Relaxed surfaces of VLiO3 (R3c)

Miller indices refer to the conventional cell with roughly a = 5.0 Å, c = 13.3 Å. A slab's termination, or an adsorbate's site, needn't be the most stable one. Unless it was free, the lattice is the bulk crystal's, which may come from another functional.

A (11-23) slab (10 Li, 30 O and 10 V atoms), relaxed in PBEsol with the first 20 atoms held:
50
Lattice="5.2746 0 0 2.3138 8.2386 0 0 0 25.3528" pbc="T T F"
O 1.063 1.41 11.016
O 2.486 6.481 11.017
Li 5.736 5.796 11.121
O 3.7 1.924 11.266
O 1.597 3.996 11.348
V 5.597 2.872 11.487
O 4.235 4.508 11.597
O 5.124 7.677 11.598
Li 3.098 8.018 12.2
V 2.96 5.094 12.566
O 5.447 2.686 13.175
O 6.338 5.854 13.174
Li 3.422 2.002 13.279
O 3.7 6.369 13.424
O 4.558 0.202 13.506
V 5.597 7.316 13.645
O 1.921 0.714 13.755
O 2.81 3.882 13.756
Li 6.059 4.224 14.358
V 0.646 1.3 14.724
O 4.997 4.132 6.916
Li 5.146 8.213 7.956
V 4.844 4.495 8.46
O 3.543 7.401 8.565
O 3.124 4.882 8.867
O 5.964 5.774 8.948
O 2.353 1.504 8.966
Li 0.464 1.277 9.072
V 2.383 6.488 9.324
O 6.56 8.166 9.341
O 5.15 3.104 9.421
Li 2.782 3.255 9.881
V 3.018 0.692 10.37
Li 3.506 6.243 15.329
O 5.41 7.119 15.321
O 4.056 1.982 15.365
O 1.414 2.495 15.605
O 4.6 4.581 15.854
O 2.839 8.201 15.934
V 3.271 3.427 15.959
O 1.931 5.066 16.056
Li 3.656 0.338 16.354
V 5.851 5.498 17.047
O 3.104 3.087 17.534
O 4.151 6.463 17.59
V 2.968 7.655 17.637
O 6.618 7.063 17.855
O 5.911 4.41 18.225
Li 1.407 2.616 18.335
O 1.037 0.75 18.512

A (11-20) slab (10 Li, 30 O and 10 V atoms), relaxed in PBEsol:
50
Lattice="5.2746 0 0 0.647 7.1981 0 0 0 27.4832" pbc="T T F"
O 4.118 3.534 7.286
O 4.577 6.733 7.895
O 2.327 1.697 8.266
V 3.171 3.439 8.564
O 2.621 5.174 8.803
V 3.306 7.18 8.79
Li 0.697 5.665 8.856
Li 0.507 1.949 8.998
O 0.689 0.154 9.704
O 4.276 3.006 9.797
O 3.34 0.182 10.324
O 1.587 3.068 10.343
O 5.392 5.231 10.705
Li 3.087 2.054 11.247
V 5.593 3.622 11.279
Li 3.42 5.575 11.299
V 5.904 7.181 11.266
O 5.118 1.593 11.812
O 3.668 3.828 12.24
O 1.918 6.572 12.199
O 1.036 3.822 12.822
O 4.546 6.598 12.778
O 2.467 1.613 13.157
V 2.611 0.018 13.727
Li 0.43 2.003 13.731
V 2.935 3.617 13.757
Li 0.754 5.602 13.752
O 2.79 5.212 14.326
O 0.713 0.223 14.662
O 4.222 2.999 14.705
O 3.345 0.229 15.243
O 1.594 2.973 15.284
O 5.441 5.192 15.672
V 5.27 0.023 16.204
Li 3.097 1.976 16.185
V 5.58 3.582 16.217
Li 3.41 5.653 16.236
O 5.068 1.632 16.778
O 1.91 6.667 17.14
O 3.664 3.781 17.159
O 4.6 6.605 17.686
O 1.012 3.753 17.78
Li 0.83 5.548 18.485
Li 0.373 2.066 18.627
O 2.298 1.575 18.681
V 2.983 3.581 18.694
V 3.495 7.038 18.919
O 2.65 5.296 19.218
O 4.254 3.134 19.588
O 4.442 7.133 20.197

A (11-23) slab (10 Li, 30 O and 10 V atoms), relaxed in PBEsol with the first 20 atoms held:
50
Lattice="5.2746 0 0 2.3138 8.2386 0 0 0 25.9337" pbc="T T F"
V 0.646 1.3 10.989
O 4.024 2.06 11.597
O 5.447 7.13 11.598
Li 3.422 6.446 11.702
O 1.387 2.574 11.846
O 4.558 4.646 11.929
V 3.284 3.522 12.068
O 0.496 0.088 12.179
O 1.921 5.158 12.177
Li 3.745 0.43 12.781
V 5.921 5.744 13.147
O 3.133 3.336 13.756
O 4.024 6.504 13.755
Li 1.108 2.652 13.86
O 6.661 7.018 14.005
O 2.244 0.852 14.087
V 3.284 7.966 14.226
O 4.882 1.364 14.336
O 5.771 4.532 14.337
Li 3.745 4.874 14.939
O 5.723 1.873 7.052
O 1.672 4.409 7.523
O 4.156 4.23 7.614
V 5.625 3.284 7.871
Li 0.615 0.317 8.344
V 2.943 4.988 8.679
O 3.847 6.464 9.096
O 5.498 2.819 9.492
O 6.488 5.902 9.506
O 4.374 0.249 9.562
Li 3.39 1.915 9.756
O 1.827 0.699 9.871
O 2.935 3.916 9.93
V 5.546 7.239 9.922
Li 6.07 4.264 10.773
V 3.612 1.82 15.446
O 1.863 2.667 15.826
O 3.107 7.776 15.846
Li 6.527 6.889 16.188
O 4.466 3.065 16.314
O 3.502 0.581 16.539
O 2.358 5.162 16.578
V 6.274 3.924 16.67
O 5.146 5.537 16.777
Li 1.724 0.291 17.308
V 3.676 5.642 17.777
O 1.016 3.368 18.184
Li 4.395 2.93 18.353
O 3.504 7.145 18.434
O 3.701 4.511 18.956

A (10-14) slab (8 Li, 24 O and 8 V atoms), relaxed in PBEsol with the first 16 atoms held:
40
Lattice="4.9406 0 0 0 7.2271 0 0 0 25.0669" pbc="T T F"
Li 0 2.261 10.95
Li 0 5.875 10.95
V 2.47 0.236 11.231
V 2.47 3.849 11.231
O 1.9 1.816 11.524
O 3.041 5.429 11.524
O 3.99 3.114 12.533
O 0.951 6.727 12.533
O 3.42 0.28 13.14
O 1.521 3.893 13.14
Li 2.47 2.025 13.577
Li 2.47 5.639 13.577
V 0 0 13.858
V 0 3.613 13.858
O 0.57 1.58 14.151
O 4.37 5.193 14.151
O 4.116 3.566 7.3
O 1.606 4.352 7.812
O 3.334 0.762 7.933
Li 2.564 2.619 8.08
Li 2.64 5.891 8.304
V 0.143 4.053 8.505
O 0.653 1.907 8.716
O 4.568 5.848 8.734
V 4.661 0.472 8.834
O 3.432 3.368 9.91
O 1.677 6.961 9.861
O 4.094 0.585 10.531
O 0.952 4.108 10.466
O 3.468 2.749 15.048
O 1.498 6.534 15.041
O 0.912 3.765 15.789
O 4.091 7.144 15.97
Li 4.926 1.762 16.143
V 2.395 3.062 16.354
V 2.395 7.096 16.401
Li 0.212 5.432 16.491
O 1.802 1.468 16.941
O 3.271 3.837 17.455
O 1.978 6.095 17.587

A (01-12) slab (6 Li, 18 O and 6 V atoms), relaxed in PBEsol with the first 10 atoms held:
30
Lattice="4.9406 0 0 0 5.2746 0 0 0 24.3665" pbc="T T F"
O 0.951 1.921 10.879
O 1.52 4.558 10.879
V 0 0.646 11.495
V 2.47 3.284 11.495
O 3.42 1.387 11.71
O 3.991 4.024 11.71
O 0.57 0.496 13.095
O 1.9 3.133 13.095
Li 2.47 1.108 13.487
Li 0 3.745 13.487
O 3.822 1.401 7.251
O 3.588 4.039 7.251
V 4.863 0.272 7.914
V 2.548 2.909 7.914
O 1.39 1.153 7.995
O 1.081 3.79 7.995
O 4.366 0.164 9.539
O 3.044 2.802 9.539
Li 2.423 0.756 9.779
Li 0.048 3.393 9.779
O 4.009 2.244 14.509
O 3.402 4.881 14.509
V 0.032 0.96 15.071
V 2.438 3.597 15.071
O 1.568 1.695 15.28
O 0.903 4.333 15.28
O 4.451 0.753 16.677
Li 2.748 1.495 16.733
O 2.959 3.39 16.677
Li 4.663 4.133 16.733

A (01-15) slab (20 Li, 60 O and 20 V atoms), relaxed in PBEsol with the first 38 atoms held:
100
Lattice="8.7545 0 0 -2.7882 9.4796 0 0 0 25.8616" pbc="T T F"
Li 3.456 3.591 11.027
Li 2.062 8.331 11.027
O 2.016 2.177 11.279
V 0.389 2.689 11.289
O 0.622 6.917 11.279
V -1.005 7.429 11.289
O 5.212 4.702 11.54
O 3.818 9.442 11.54
O 0.514 4.311 11.801
O -0.881 9.051 11.801
Li 6.439 1.894 12.157
Li 5.045 6.634 12.157
V 3.373 0.992 12.42
O 4.462 2.303 12.409
V 1.978 5.732 12.42
O 3.068 7.043 12.409
O -0.238 1.911 12.671
O -1.632 6.65 12.671
O 2.961 4.435 12.931
O 1.567 9.175 12.931
Li 0.668 0.196 13.287
Li -0.727 4.936 13.287
O 6.588 3.522 13.539
V 4.962 4.034 13.55
O 5.194 8.261 13.539
V 3.567 8.774 13.55
O 2.424 1.307 13.801
O 1.029 6.047 13.801
O 6.48 0.916 14.061
O 5.086 5.656 14.061
Li 2.257 3.239 14.417
Li 0.862 7.978 14.417
V 7.945 2.337 14.68
O 0.28 3.648 14.669
V 6.551 7.077 14.68
O -1.114 8.388 14.669
O 4.334 3.255 14.931
O 2.94 7.995 14.931
O 0.417 2.774 6.767
O 0.726 8.402 6.937
O 2.656 4.388 7.638
Li 3.009 8.922 7.718
Li 4.619 4.3 7.81
V 1.519 3.053 7.923
O 5.325 1.219 7.98
Li 7.613 2.899 8.051
O 2.498 1.594 8.243
O 0.753 5.919 8.152
V 0.569 7.62 8.336
O 6.347 4.228 8.422
O 4.281 6.139 8.508
O 4.582 8.85 8.689
V 2.673 5.881 8.81
Li 5.968 7.141 8.885
V 4.124 1.599 9.034
O 2.224 7.682 9.066
O -0.847 8.078 9.249
O 0.579 3.369 9.296
O 4.428 3.162 9.553
Li 1.845 0.447 9.879
Li 0.306 5.179 9.981
V 6.287 4.327 10.148
O 0.06 1.034 10.173
O -1.474 5.723 10.273
V 4.981 9.184 10.267
O 3.938 0.536 10.388
O 2.499 5.293 10.375
O 7.199 3.008 10.708
O 5.817 7.755 10.743
Li 3.376 6.145 14.785
O 0.134 1.053 15.223
O -1.272 5.83 15.297
Li 5.105 1.52 15.409
V 2.152 0.592 15.817
O 3.796 0.096 15.916
O 2.417 4.854 15.861
V 0.783 5.365 15.886
O 6.974 2.727 16.115
O 5.478 7.501 16.073
O 2.236 2.26 16.33
O 0.942 7.009 16.372
Li 5.501 9.425 16.785
V 3.568 3.495 17.025
Li 6.904 4.524 17.057
O 4.907 4.929 17.104
O -1.289 9.288 17.109
O 0.132 4.581 17.185
V 2.072 8.42 17.194
O 6.051 0.206 17.281
O 4.681 2.306 17.411
V 4.895 6.597 17.498
V 6.705 2 17.777
O 3.291 7.143 17.802
Li 0.928 2.861 17.886
O 8.247 1.422 18.048
Li -0.878 7.897 18.34
O 2.717 3.758 18.369
O 1.097 8.592 18.455
O 6.061 6.956 18.595
O 6.615 3.291 18.745
